Relaxed structures from a DFT study of an adlayer of PtCp on Si-terminated PtSi(011) (axes b < a < c)

They can include metastable forms and reference structures, such as a clean host or a free molecule. Learned potentials proposed many of the starting structures, and made any amorphous part.

A slab (C10H10Pt50Si48), relaxed in rev-vdW-DF2 with the first 48 atoms held:
118
Lattice="13.2958 0 0 -5.9615 11.8844 0 0 0 27.5" pbc="T T F"
Si 6.135 1.099 6
Si 12.101 1.52 6
Si 1.321 4.07 6
Si 7.286 4.491 6
Si -3.494 7.041 6
Si 2.472 7.462 6
Si 4.988 10.012 6
Si -2.342 10.433 6
Pt 3.877 0.831 6.859
Pt 8.06 2.352 6.859
Pt -0.938 3.802 6.859
Pt 3.245 5.323 6.859
Pt 7.544 6.773 6.859
Pt -1.569 8.294 6.859
Pt 2.729 9.744 6.859
Pt 6.912 11.265 6.859
Pt 10.164 0.376 7.21
Pt 1.167 1.826 7.21
Pt 5.35 3.347 7.21
Pt 9.648 4.797 7.21
Pt 0.535 6.318 7.21
Pt 4.834 7.768 7.21
Pt -4.279 9.289 7.21
Pt 0.019 10.739 7.21
Si 7.906 0.108 8.069
Si 10.422 2.658 8.069
Si 3.091 3.079 8.069
Si 5.607 5.629 8.069
Si -1.723 6.051 8.069
Si 0.793 8.601 8.069
Si 6.758 9.022 8.069
Si -4.021 11.572 8.069
Si 4.608 0.151 9.099
Si 7.124 2.701 9.099
Si -0.206 3.122 9.099
Si 2.31 5.672 9.099
Si 8.275 6.093 9.099
Si -2.505 8.643 9.099
Si 3.461 9.065 9.099
Si 5.977 11.615 9.099
Pt 0.567 0.984 9.958
Pt 4.866 2.433 9.958
Pt 9.049 3.955 9.958
Pt 0.051 5.405 9.958
Pt 4.234 6.926 9.958
Pt 8.533 8.376 9.958
Pt -0.58 9.897 9.958
Pt 3.719 11.347 9.958
Pt 6.953 0.474 10.269
Pt 11.176 1.98 10.267
Pt 2.123 3.412 10.252
Pt 6.354 4.921 10.274
Pt -2.676 6.417 10.27
Pt 1.547 7.922 10.267
Pt 5.79 9.354 10.25
Pt -3.275 10.863 10.274
Si 2.876 1.283 11.095
Si 8.951 1.632 11.133
Si -1.977 4.278 11.144
Si 4.098 4.637 11.07
Si 6.543 7.226 11.096
Si -0.677 7.574 11.133
Si 1.69 10.22 11.144
Si 7.765 10.578 11.068
Si -0.475 1.273 12.274
Si 5.607 1.694 12.276
Si 8.133 4.223 12.282
Si 0.672 4.658 12.296
Si 3.192 7.215 12.274
Si 9.273 7.635 12.276
Si -1.496 10.164 12.282
Si 4.338 10.601 12.296
Pt 5.84 4.038 12.991
Pt -3.79 9.978 12.992
Pt 10.52 1.025 13.07
Pt 1.521 2.433 13.083
Pt 2.957 4.906 13.131
Pt 10.049 5.448 13.082
Pt 0.892 6.967 13.07
Pt 5.188 8.377 13.082
Pt 6.623 10.849 13.126
Pt 0.42 11.39 13.082
Pt 3.658 0.518 13.236
Pt 7.874 1.94 13.223
Pt -1.241 3.435 13.244
Pt 7.325 6.462 13.238
Pt -1.755 7.882 13.223
Pt 2.426 9.377 13.244
Si 1.309 0.167 13.982
Si 3.838 2.813 14.004
Si 4.974 6.111 13.98
Si 7.506 8.76 14.006
Si 9.787 3.188 14.238
Si -0.979 5.728 14.23
Si 0.159 9.13 14.238
Si 2.688 11.67 14.23
Pt 4.738 4.32 15.542
Pt -4.884 10.27 15.546
H 7.524 4.173 17.038
H -2.209 9.488 17.053
H 5.875 2.046 17.209
C 5.586 3.087 17.336
C 6.466 4.211 17.284
H 8.941 7.874 17.341
C -3.219 9.811 17.296
H 2.937 0.151 17.373
C -4.364 8.96 17.404
C -3.653 11.151 17.447
C 5.692 5.383 17.491
H 6.063 6.405 17.477
C 4.258 3.568 17.63
C 4.322 4.996 17.707
C 7.781 9.784 17.669
C -5.075 11.146 17.67
H 3.374 2.96 17.795
H 0.263 0.132 17.853
H 3.494 5.663 17.927
H 6.769 9.438 17.864

A slab (C15H15Pt51Si48), relaxed in rev-vdW-DF2 with the first 48 atoms held:
129
Lattice="13.2958 0 0 -5.9615 11.8844 0 0 0 27.5" pbc="T T F"
Si 6.135 1.099 6
Si 12.101 1.52 6
Si 1.321 4.07 6
Si 7.286 4.491 6
Si -3.494 7.041 6
Si 2.472 7.462 6
Si 4.988 10.012 6
Si -2.342 10.433 6
Pt 3.877 0.831 6.859
Pt 8.06 2.352 6.859
Pt -0.938 3.802 6.859
Pt 3.245 5.323 6.859
Pt 7.544 6.773 6.859
Pt -1.569 8.294 6.859
Pt 2.729 9.744 6.859
Pt 6.912 11.265 6.859
Pt 10.164 0.376 7.21
Pt 1.167 1.826 7.21
Pt 5.35 3.347 7.21
Pt 9.648 4.797 7.21
Pt 0.535 6.318 7.21
Pt 4.834 7.768 7.21
Pt -4.279 9.289 7.21
Pt 0.019 10.739 7.21
Si 7.906 0.108 8.069
Si 10.422 2.658 8.069
Si 3.091 3.079 8.069
Si 5.607 5.629 8.069
Si -1.723 6.051 8.069
Si 0.793 8.601 8.069
Si 6.758 9.022 8.069
Si -4.021 11.572 8.069
Si 4.608 0.151 9.099
Si 7.124 2.701 9.099
Si -0.206 3.122 9.099
Si 2.31 5.672 9.099
Si 8.275 6.093 9.099
Si -2.505 8.643 9.099
Si 3.461 9.065 9.099
Si 5.977 11.615 9.099
Pt 0.567 0.984 9.958
Pt 4.866 2.433 9.958
Pt 9.049 3.955 9.958
Pt 0.051 5.405 9.958
Pt 4.234 6.926 9.958
Pt 8.533 8.376 9.958
Pt -0.58 9.897 9.958
Pt 3.719 11.347 9.958
Pt 2.135 3.451 10.222
Pt 6.946 0.467 10.266
Pt 11.172 1.966 10.258
Pt 6.361 4.933 10.271
Pt -2.668 6.404 10.29
Pt 1.539 7.907 10.272
Pt 5.805 9.383 10.262
Pt -3.272 10.875 10.276
Si 2.886 1.29 11.055
Si 8.919 1.665 11.102
Si 4.12 4.63 11.095
Si 6.512 7.245 11.127
Si -0.697 7.596 11.14
Si 1.683 10.211 11.11
Si 7.799 10.536 11.145
Si -1.952 4.254 11.174
Si -0.457 1.239 12.247
Si 5.526 1.606 12.293
Si 8.011 4.22 12.261
Si 0.675 4.625 12.277
Si 3.244 7.188 12.279
Si 9.195 7.597 12.309
Si -1.573 10.109 12.302
Si 4.388 10.539 12.281
Pt 1.609 2.465 12.849
Pt 10.497 0.948 12.961
Pt 5.681 3.924 13.052
Pt 9.987 5.392 13.071
Pt 0.903 6.9 13.066
Pt 5.213 8.397 13.06
Pt -3.924 9.879 13.101
Pt 0.396 11.331 13.125
Pt 3.559 0.401 13.162
Pt 7.81 1.943 13.205
Pt 3.034 4.922 13.184
Pt 7.216 6.372 13.216
Pt 2.411 9.336 13.192
Pt 6.701 10.845 13.226
Pt -1.24 3.392 13.328
Pt -1.786 7.845 13.259
Si 3.765 2.711 14.05
Si 1.255 0.3 14.146
Si 2.675 11.67 14.098
Si 9.665 3.207 14.176
Si -0.999 5.708 14.183
Si 4.943 6.127 14.184
Si 7.477 8.662 14.189
Si 0.146 9.081 14.185
Pt 0.477 2.195 15.381
Pt 11.084 2.099 15.614
C 3.674 2.487 15.975
H 4.403 9.699 16.036
C 3.098 11.574 15.984
Pt -0.882 4.513 16.089
H 4.679 0.438 16.153
C 3.817 1.057 16.4
H 4.454 3.164 16.371
C 4.269 10.727 16.373
H 2.152 11.167 16.399
C 2.313 2.869 16.479
C 9.374 1.029 16.609
H 2.058 3.913 16.649
H 8.585 1.751 16.816
C 2.702 0.651 17.061
H -0.516 7.139 17.079
C 1.741 1.754 17.16
C 5.129 11.435 17.151
C 10.569 0.905 17.371
H -3.11 6.413 17.418
H -3.439 11.531 17.447
C -0.868 6.188 17.475
H 6.075 11.07 17.549
C -2.244 5.852 17.764
H 1.006 1.827 17.964
C -0.041 5.179 18.108
H 10.827 1.52 18.234
H 1.041 5.212 18.195
C -2.257 4.676 18.529
C -0.913 4.241 18.723
H 10.148 4.145 18.858
H -0.6 3.355 19.27

A slab (C15H15Pt51Si48), relaxed in rev-vdW-DF2 with the first 48 atoms held:
129
Lattice="13.2958 0 0 -5.9615 11.8844 0 0 0 27.5" pbc="T T F"
Si 6.135 1.099 6
Si 12.101 1.52 6
Si 1.321 4.07 6
Si 7.286 4.491 6
Si -3.494 7.041 6
Si 2.472 7.462 6
Si 4.988 10.012 6
Si -2.342 10.433 6
Pt 3.877 0.831 6.859
Pt 8.06 2.352 6.859
Pt -0.938 3.802 6.859
Pt 3.245 5.323 6.859
Pt 7.544 6.773 6.859
Pt -1.569 8.294 6.859
Pt 2.729 9.744 6.859
Pt 6.912 11.265 6.859
Pt 10.164 0.376 7.21
Pt 1.167 1.826 7.21
Pt 5.35 3.347 7.21
Pt 9.648 4.797 7.21
Pt 0.535 6.318 7.21
Pt 4.834 7.768 7.21
Pt -4.279 9.289 7.21
Pt 0.019 10.739 7.21
Si 7.906 0.108 8.069
Si 10.422 2.658 8.069
Si 3.091 3.079 8.069
Si 5.607 5.629 8.069
Si -1.723 6.051 8.069
Si 0.793 8.601 8.069
Si 6.758 9.022 8.069
Si -4.021 11.572 8.069
Si 4.608 0.151 9.099
Si 7.124 2.701 9.099
Si -0.206 3.122 9.099
Si 2.31 5.672 9.099
Si 8.275 6.093 9.099
Si -2.505 8.643 9.099
Si 3.461 9.065 9.099
Si 5.977 11.615 9.099
Pt 0.567 0.984 9.958
Pt 4.866 2.433 9.958
Pt 9.049 3.955 9.958
Pt 0.051 5.405 9.958
Pt 4.234 6.926 9.958
Pt 8.533 8.376 9.958
Pt -0.58 9.897 9.958
Pt 3.719 11.347 9.958
Pt 5.801 9.394 10.228
Pt 6.961 0.461 10.287
Pt 11.167 1.963 10.27
Pt 2.139 3.44 10.262
Pt 6.358 4.933 10.276
Pt -2.683 6.409 10.262
Pt 1.54 7.904 10.255
Pt -3.266 10.877 10.272
Si 2.842 1.304 11.13
Si 8.931 1.654 11.136
Si -1.982 4.268 11.102
Si 4.132 4.595 11.136
Si 6.55 7.235 11.055
Si -0.709 7.605 11.113
Si 7.791 10.571 11.097
Si 1.715 10.192 11.179
Si 3.208 7.186 12.245
Si -0.423 1.249 12.278
Si 5.522 1.657 12.308
Si 8.049 4.171 12.296
Si 0.712 4.601 12.283
Si 9.204 7.559 12.296
Si -1.607 10.165 12.268
Si 4.348 10.57 12.277
Pt 5.269 8.408 12.866
Pt 0.871 6.889 12.983
Pt 10.531 0.963 13.064
Pt 1.543 2.461 13.068
Pt 5.7 3.944 13.102
Pt 10.019 5.395 13.113
Pt -3.942 9.87 13.058
Pt 0.364 11.339 13.067
Pt 3.547 0.43 13.215
Pt 7.836 1.912 13.249
Pt -1.264 3.395 13.184
Pt 3.029 4.904 13.211
Pt 7.228 6.35 13.156
Pt -1.803 7.897 13.222
Pt 6.702 10.867 13.183
Pt 2.434 9.332 13.339
Si 7.435 8.66 14.05
Si -1.019 5.729 14.098
Si 4.925 6.225 14.141
Si 1.275 0.191 14.181
Si 3.803 2.724 14.189
Si 9.765 3.146 14.184
Si 0.053 9.158 14.22
Si 2.665 11.663 14.16
Pt 4.152 8.085 15.412
Pt 1.465 7.974 15.618
C -0.658 5.616 16.003
C 7.342 8.411 15.97
Pt 2.775 10.422 16.036
H 8.353 6.359 16.099
H -0.803 4.543 16.236
H 1.569 5.399 16.361
C 0.715 6.077 16.428
C 7.495 6.974 16.372
H 8.117 9.086 16.381
C 5.978 8.773 16.487
H -2.663 6.488 16.669
H 5.722 9.812 16.689
C -1.579 6.508 16.776
H 8.747 1.214 17.012
C 6.393 6.549 17.04
C 5.423 7.642 17.164
C 8.531 0.234 17.436
H 6.225 5.538 17.411
C 0.565 7.106 17.408
H 6.287 0.228 17.572
C -0.872 7.365 17.552
C 1.271 11.649 17.843
H 4.707 7.7 17.987
C 3.554 11.201 17.978
H 4.627 11.37 18.01
H 1.286 7.329 18.198
H -1.294 8.142 18.19
C 1.445 10.471 18.582
C 2.835 10.171 18.656
H 0.645 9.854 18.985
H 3.282 9.327 19.176

A slab (C15H15Pt51Si48), relaxed in rev-vdW-DF2 with the first 48 atoms held:
129
Lattice="13.2958 0 0 -5.9615 11.8844 0 0 0 27.5" pbc="T T F"
Si 6.135 1.099 6
Si 12.101 1.52 6
Si 1.321 4.07 6
Si 7.286 4.491 6
Si -3.494 7.041 6
Si 2.472 7.462 6
Si 4.988 10.012 6
Si -2.342 10.433 6
Pt 3.877 0.831 6.859
Pt 8.06 2.352 6.859
Pt -0.938 3.802 6.859
Pt 3.245 5.323 6.859
Pt 7.544 6.773 6.859
Pt -1.569 8.294 6.859
Pt 2.729 9.744 6.859
Pt 6.912 11.265 6.859
Pt 10.164 0.376 7.21
Pt 1.167 1.826 7.21
Pt 5.35 3.347 7.21
Pt 9.648 4.797 7.21
Pt 0.535 6.318 7.21
Pt 4.834 7.768 7.21
Pt -4.279 9.289 7.21
Pt 0.019 10.739 7.21
Si 7.906 0.108 8.069
Si 10.422 2.658 8.069
Si 3.091 3.079 8.069
Si 5.607 5.629 8.069
Si -1.723 6.051 8.069
Si 0.793 8.601 8.069
Si 6.758 9.022 8.069
Si -4.021 11.572 8.069
Si 4.608 0.151 9.099
Si 7.124 2.701 9.099
Si -0.206 3.122 9.099
Si 2.31 5.672 9.099
Si 8.275 6.093 9.099
Si -2.505 8.643 9.099
Si 3.461 9.065 9.099
Si 5.977 11.615 9.099
Pt 0.567 0.984 9.958
Pt 4.866 2.433 9.958
Pt 9.049 3.955 9.958
Pt 0.051 5.405 9.958
Pt 4.234 6.926 9.958
Pt 8.533 8.376 9.958
Pt -0.58 9.897 9.958
Pt 3.719 11.347 9.958
Pt 5.801 9.394 10.229
Pt 6.961 0.462 10.287
Pt 11.167 1.963 10.27
Pt 2.139 3.44 10.262
Pt 6.358 4.933 10.276
Pt -2.682 6.409 10.262
Pt 1.54 7.904 10.255
Pt -3.266 10.877 10.273
Si 2.842 1.304 11.13
Si 8.931 1.654 11.136
Si -1.982 4.268 11.103
Si 4.133 4.594 11.135
Si 6.549 7.235 11.055
Si -0.709 7.605 11.114
Si 7.791 10.571 11.098
Si 1.715 10.192 11.178
Si 3.21 7.184 12.244
Si -0.424 1.249 12.278
Si 5.523 1.656 12.308
Si 8.05 4.172 12.297
Si 0.712 4.6 12.283
Si 9.205 7.559 12.296
Si -1.606 10.164 12.268
Si 4.35 10.57 12.276
Pt 5.269 8.407 12.869
Pt 0.872 6.889 12.982
Pt 10.53 0.963 13.064
Pt 1.543 2.46 13.068
Pt 5.701 3.943 13.102
Pt 10.02 5.396 13.114
Pt -3.941 9.87 13.058
Pt 0.366 11.338 13.068
Pt 3.548 0.429 13.215
Pt 7.836 1.912 13.249
Pt -1.264 3.395 13.186
Pt 3.028 4.902 13.21
Pt 7.229 6.35 13.155
Pt -1.802 7.897 13.223
Pt 6.702 10.867 13.185
Pt 2.437 9.33 13.335
Si -1.018 5.73 14.1
Si 4.926 6.22 14.138
Si 7.435 8.661 14.051
Si 1.275 0.191 14.182
Si 3.804 2.723 14.189
Si 9.765 3.146 14.184
Si 0.057 9.157 14.221
Si 2.664 11.661 14.158
Pt 4.161 8.074 15.417
Pt 1.476 7.972 15.614
C -0.653 5.62 16.004
C 7.35 8.403 15.971
Pt 2.793 10.419 16.031
H 8.374 6.356 16.077
H -0.802 4.549 16.241
H 1.575 5.393 16.351
C 0.724 6.075 16.424
C 7.513 6.963 16.357
H 8.125 9.078 16.383
C 5.986 8.752 16.498
H -2.65 6.504 16.678
H 5.729 9.787 16.717
C -1.566 6.518 16.782
H 8.597 1.226 16.976
C 6.414 6.524 17.021
C 5.439 7.609 17.16
C 8.48 0.242 17.426
H 6.253 5.507 17.381
C 0.584 7.102 17.406
C -0.852 7.37 17.556
H 6.259 0.08 17.713
C 3.602 11.286 17.904
H 4.659 11.539 17.87
C 1.29 11.572 17.923
H 4.723 7.652 17.984
H 1.309 7.32 18.193
H -1.265 8.148 18.197
C 3.005 10.216 18.637
C 1.597 10.415 18.653
H 3.546 9.415 19.135
H 0.872 9.748 19.114

A slab (C15H15Pt51Si48), relaxed in rev-vdW-DF2 with the first 48 atoms held:
129
Lattice="13.2958 0 0 -5.9615 11.8844 0 0 0 27.5" pbc="T T F"
Si 6.135 1.099 6
Si 12.101 1.52 6
Si 1.321 4.07 6
Si 7.286 4.491 6
Si -3.494 7.041 6
Si 2.472 7.462 6
Si 4.988 10.012 6
Si -2.342 10.433 6
Pt 3.877 0.831 6.859
Pt 8.06 2.352 6.859
Pt -0.938 3.802 6.859
Pt 3.245 5.323 6.859
Pt 7.544 6.773 6.859
Pt -1.569 8.294 6.859
Pt 2.729 9.744 6.859
Pt 6.912 11.265 6.859
Pt 10.164 0.376 7.21
Pt 1.167 1.826 7.21
Pt 5.35 3.347 7.21
Pt 9.648 4.797 7.21
Pt 0.535 6.318 7.21
Pt 4.834 7.768 7.21
Pt -4.279 9.289 7.21
Pt 0.019 10.739 7.21
Si 7.906 0.108 8.069
Si 10.422 2.658 8.069
Si 3.091 3.079 8.069
Si 5.607 5.629 8.069
Si -1.723 6.051 8.069
Si 0.793 8.601 8.069
Si 6.758 9.022 8.069
Si -4.021 11.572 8.069
Si 4.608 0.151 9.099
Si 7.124 2.701 9.099
Si -0.206 3.122 9.099
Si 2.31 5.672 9.099
Si 8.275 6.093 9.099
Si -2.505 8.643 9.099
Si 3.461 9.065 9.099
Si 5.977 11.615 9.099
Pt 0.567 0.984 9.958
Pt 4.866 2.433 9.958
Pt 9.049 3.955 9.958
Pt 0.051 5.405 9.958
Pt 4.234 6.926 9.958
Pt 8.533 8.376 9.958
Pt -0.58 9.897 9.958
Pt 3.719 11.347 9.958
Pt 5.806 9.357 10.235
Pt 6.939 0.472 10.279
Pt 11.145 1.948 10.264
Pt 2.136 3.442 10.285
Pt 6.361 4.931 10.259
Pt -2.686 6.408 10.283
Pt 1.531 7.884 10.263
Pt -3.274 10.871 10.292
Si 2.861 1.307 11.105
Si 8.912 1.659 11.121
Si -1.934 4.263 11.067
Si 6.518 7.22 11.127
Si -0.696 7.59 11.111
Si 1.726 10.206 11.051
Si 7.773 10.567 11.064
Si 4.136 4.608 11.151
Si -0.436 1.238 12.259
Si 5.556 1.767 12.272
Si 8.073 4.305 12.293
Si 0.775 4.605 12.291
Si 3.281 7.114 12.299
Si 9.237 7.675 12.275
Si -1.515 10.207 12.275
Si 4.391 10.584 12.264
Pt 10.068 5.545 13
Pt 5.239 8.383 13.036
Pt 0.442 11.498 12.984
Pt 10.498 0.99 13.132
Pt 1.562 2.414 13.115
Pt -1.193 3.372 13.132
Pt 5.781 4.032 13.086
Pt 0.931 6.891 13.124
Pt 2.486 9.289 13.086
Pt -3.793 9.947 13.098
Pt 6.659 10.856 13.126
Pt 3.646 0.501 13.189
Pt 7.879 2.043 13.261
Pt 3.049 4.856 13.261
Pt 7.279 6.453 13.277
Pt -1.697 7.951 13.26
Si 1.337 0.18 14.016
Si -1.002 5.695 14.045
Si 9.859 3.23 14.075
Si 7.506 8.749 14.062
Si 0.275 9.171 14.062
Si 2.629 11.63 14.065
Si 3.891 2.753 14.248
Si 4.979 6.149 14.228
Pt 10.698 4.811 15.588
Pt 8.009 10.47 15.622
Pt 0.992 10.795 15.59
H 8.706 7 16.921
H 4.943 1.142 17.001
H -1.687 10.411 17.036
H -0.136 0.992 17.244
C 9.42 6.248 17.248
H 5.462 10.796 17.204
C 5.596 0.322 17.294
H 8.177 4.38 17.267
C -0.707 10.823 17.269
C 9.151 4.852 17.373
C -2.491 6.448 17.448
H -1.961 7.394 17.353
C 6.528 10.736 17.409
C -5.847 11.831 17.415
C 6.972 0.428 17.592
H 7.547 1.351 17.633
C 0.463 10.059 17.625
C 10.381 4.183 17.719
C -1.882 5.177 17.74
H 6.857 8.54 17.736
C 7.272 9.543 17.667
C -4.538 11.314 17.711
H 2.332 0.019 17.807
H 0.507 8.988 17.806
C 1.541 10.991 17.798
C -4.648 9.904 17.866
H 10.493 3.135 17.983
H -0.84 5.011 17.998
H -3.84 9.219 18.108
H 2.548 10.745 18.124

A slab (C20H20Pt52Si48), relaxed in rev-vdW-DF2 with the first 48 atoms held:
140
Lattice="13.2958 0 0 -5.9615 11.8844 0 0 0 27.5" pbc="T T F"
Si 6.135 1.099 6
Si 12.101 1.52 6
Si 1.321 4.07 6
Si 7.286 4.491 6
Si -3.494 7.041 6
Si 2.472 7.462 6
Si 4.988 10.012 6
Si -2.342 10.433 6
Pt 3.877 0.831 6.859
Pt 8.06 2.352 6.859
Pt -0.938 3.802 6.859
Pt 3.245 5.323 6.859
Pt 7.544 6.773 6.859
Pt -1.569 8.294 6.859
Pt 2.729 9.744 6.859
Pt 6.912 11.265 6.859
Pt 10.164 0.376 7.21
Pt 1.167 1.826 7.21
Pt 5.35 3.347 7.21
Pt 9.648 4.797 7.21
Pt 0.535 6.318 7.21
Pt 4.834 7.768 7.21
Pt -4.279 9.289 7.21
Pt 0.019 10.739 7.21
Si 7.906 0.108 8.069
Si 10.422 2.658 8.069
Si 3.091 3.079 8.069
Si 5.607 5.629 8.069
Si -1.723 6.051 8.069
Si 0.793 8.601 8.069
Si 6.758 9.022 8.069
Si -4.021 11.572 8.069
Si 4.608 0.151 9.099
Si 7.124 2.701 9.099
Si -0.206 3.122 9.099
Si 2.31 5.672 9.099
Si 8.275 6.093 9.099
Si -2.505 8.643 9.099
Si 3.461 9.065 9.099
Si 5.977 11.615 9.099
Pt 0.567 0.984 9.958
Pt 4.866 2.433 9.958
Pt 9.049 3.955 9.958
Pt 0.051 5.405 9.958
Pt 4.234 6.926 9.958
Pt 8.533 8.376 9.958
Pt -0.58 9.897 9.958
Pt 3.719 11.347 9.958
Pt 6.938 0.468 10.304
Pt 11.149 1.946 10.262
Pt 2.13 3.41 10.254
Pt 6.357 4.921 10.284
Pt -2.69 6.409 10.304
Pt 1.52 7.889 10.262
Pt 5.797 9.352 10.254
Pt -3.272 10.863 10.284
Si 2.874 1.283 11.1
Si 8.924 1.655 11.123
Si -1.941 4.263 11.061
Si 4.103 4.633 11.076
Si 6.541 7.226 11.1
Si -0.705 7.598 11.121
Si 1.726 10.206 11.061
Si 7.77 10.575 11.076
Si -0.424 1.236 12.263
Si 5.607 1.75 12.272
Si 8.141 4.291 12.277
Si 0.728 4.643 12.271
Si 3.244 7.177 12.263
Si 9.273 7.693 12.273
Si -1.489 10.234 12.277
Si 4.395 10.585 12.272
Pt 5.854 4.062 13.016
Pt -3.775 10.005 13.019
Pt 10.53 1 13.129
Pt 1.563 2.435 13.106
Pt -1.189 3.377 13.109
Pt 10.069 5.548 13.086
Pt 0.902 6.943 13.128
Pt 5.229 8.376 13.106
Pt 2.478 9.318 13.107
Pt 0.441 11.49 13.085
Pt 3.667 0.546 13.248
Pt 2.986 4.91 13.157
Pt 7.333 6.488 13.249
Pt 6.653 10.853 13.157
Pt 7.91 2.032 13.27
Pt -1.72 7.974 13.268
Si 1.324 0.191 14.024
Si 4.99 6.129 14.028
Si 3.862 2.832 14.057
Si 9.875 3.242 14.12
Si -0.991 5.731 14.051
Si 7.528 8.773 14.056
Si 0.244 9.183 14.117
Si 2.675 11.671 14.054
Pt 4.785 4.338 15.589
Pt 10.947 4.675 15.646
Pt -4.865 10.295 15.588
Pt 1.31 10.615 15.645
H 6.856 2.574 17.051
H 7.398 5.22 17.111
H -2.768 8.584 17.069
H -2.304 11.246 17.145
C 6.158 3.369 17.306
H 0.012 4.601 17.333
C 6.441 4.76 17.349
C -3.491 9.357 17.32
H 3.644 10.365 17.31
H 11.511 2.563 17.428
H 1.708 8.459 17.434
C -3.25 10.757 17.367
C 11.288 3.621 17.549
C -1.055 4.701 17.515
C 2.587 10.541 17.5
C 4.759 3.189 17.59
C 5.222 5.451 17.637
C 8.409 9.136 17.588
C 1.561 9.53 17.556
C -4.494 11.411 17.642
H 1.316 0.599 17.741
H 4.242 2.235 17.667
H 5.104 6.528 17.734
H 7.918 8.168 17.653
C 4.179 4.482 17.807
C 7.788 10.41 17.8
C 2.001 11.776 17.948
H 8.49 0.841 18.015
C 10.032 4.187 17.956
C -1.729 5.89 17.965
H -1.268 6.872 18.046
C 0.357 10.181 17.992
H 9.108 3.631 18.093
H 3.15 4.687 18.088
H -0.601 9.69 18.144
H 6.75 10.583 18.067
C 10.229 5.567 18.247
C 0.65 11.544 18.264
H 5.897 0.408 18.597
H 9.459 6.262 18.572

A slab (C20H20Pt52Si48), relaxed in rev-vdW-DF2 with the first 48 atoms held:
140
Lattice="13.2958 0 0 -5.9615 11.8844 0 0 0 27.5" pbc="T T F"
Si 6.135 1.099 6
Si 12.101 1.52 6
Si 1.321 4.07 6
Si 7.286 4.491 6
Si -3.494 7.041 6
Si 2.472 7.462 6
Si 4.988 10.012 6
Si -2.342 10.433 6
Pt 3.877 0.831 6.859
Pt 8.06 2.352 6.859
Pt -0.938 3.802 6.859
Pt 3.245 5.323 6.859
Pt 7.544 6.773 6.859
Pt -1.569 8.294 6.859
Pt 2.729 9.744 6.859
Pt 6.912 11.265 6.859
Pt 10.164 0.376 7.21
Pt 1.167 1.826 7.21
Pt 5.35 3.347 7.21
Pt 9.648 4.797 7.21
Pt 0.535 6.318 7.21
Pt 4.834 7.768 7.21
Pt -4.279 9.289 7.21
Pt 0.019 10.739 7.21
Si 7.906 0.108 8.069
Si 10.422 2.658 8.069
Si 3.091 3.079 8.069
Si 5.607 5.629 8.069
Si -1.723 6.051 8.069
Si 0.793 8.601 8.069
Si 6.758 9.022 8.069
Si -4.021 11.572 8.069
Si 4.608 0.151 9.099
Si 7.124 2.701 9.099
Si -0.206 3.122 9.099
Si 2.31 5.672 9.099
Si 8.275 6.093 9.099
Si -2.505 8.643 9.099
Si 3.461 9.065 9.099
Si 5.977 11.615 9.099
Pt 0.567 0.984 9.958
Pt 4.866 2.433 9.958
Pt 9.049 3.955 9.958
Pt 0.051 5.405 9.958
Pt 4.234 6.926 9.958
Pt 8.533 8.376 9.958
Pt -0.58 9.897 9.958
Pt 3.719 11.347 9.958
Pt 2.126 3.452 10.216
Pt 6.336 4.913 10.246
Pt 6.948 0.471 10.272
Pt 11.174 1.967 10.257
Pt -2.656 6.401 10.3
Pt 1.542 7.908 10.279
Pt 5.793 9.372 10.289
Pt -3.274 10.867 10.309
Si 2.88 1.298 11.047
Si 8.925 1.66 11.102
Si 4.088 4.636 11.091
Si 6.534 7.231 11.057
Si 1.669 10.214 11.124
Si 7.79 10.559 11.124
Si -1.931 4.247 11.186
Si -0.688 7.594 11.157
Si -0.439 1.271 12.235
Si 8.057 4.192 12.243
Si 5.513 1.589 12.289
Si 0.703 4.66 12.277
Si 3.224 7.216 12.288
Si 9.247 7.577 12.287
Si -1.563 10.092 12.304
Si 4.359 10.586 12.284
Pt 1.619 2.495 12.856
Pt 10.515 0.988 12.973
Pt 5.68 3.907 13.036
Pt 3.539 0.357 13.127
Pt 10.043 5.368 13.089
Pt 7.27 6.319 13.096
Pt 0.911 6.92 13.105
Pt 5.186 8.469 13.09
Pt 0.391 11.336 13.13
Pt 7.809 1.952 13.209
Pt 3.051 4.935 13.235
Pt 2.397 9.372 13.223
Pt -3.927 9.835 13.193
Pt 6.704 10.899 13.21
Pt -1.766 7.853 13.289
Pt -1.174 3.415 13.355
Si 5.004 6.135 14.017
Si 7.438 8.67 14.013
Si 1.264 0.334 14.129
Si 3.763 2.658 14.052
Si 2.673 11.707 14.113
Si 9.693 3.194 14.166
Si -0.973 5.726 14.226
Si 0.145 9.106 14.242
Pt 0.596 2.274 15.429
Pt 11.133 2.134 15.612
Pt 6.29 7.339 15.595
C 3.733 2.368 15.969
H 4.411 9.791 16.019
C 3.107 11.661 15.997
Pt -0.828 4.515 16.109
H 4.659 1.817 16.213
C 2.484 1.647 16.444
C 4.276 10.811 16.378
H 2.163 11.264 16.43
H 4.342 4.504 16.456
H 2.517 0.569 16.606
C 9.403 1.12 16.605
C 3.613 3.71 16.612
H 8.62 1.849 16.812
H -2.236 6.916 16.838
H 8.815 6.888 17.057
C 5.139 11.512 17.158
C 1.73 2.539 17.278
C 2.454 3.815 17.307
H 6.931 4.948 17.274
C 7.768 7.037 17.3
C 10.595 0.987 17.377
C 6.774 6.015 17.421
C -1.861 6.091 17.44
H 6.09 11.151 17.549
H 0.345 6.588 17.554
C 7.141 8.3 17.596
H 7.647 9.262 17.604
H 2.099 4.716 17.801
C -0.456 5.881 17.766
C 5.535 6.656 17.757
H 4.587 6.157 17.937
C 5.773 8.058 17.891
H 1.074 2.217 18.088
H 5.03 8.807 18.146
H 10.854 1.601 18.241
H 9.589 5.061 18.182
C 10.668 5.189 18.223
C -0.422 4.84 18.761
C -1.74 4.426 19.014
H 0.469 4.452 19.246
H 11.267 3.629 19.698
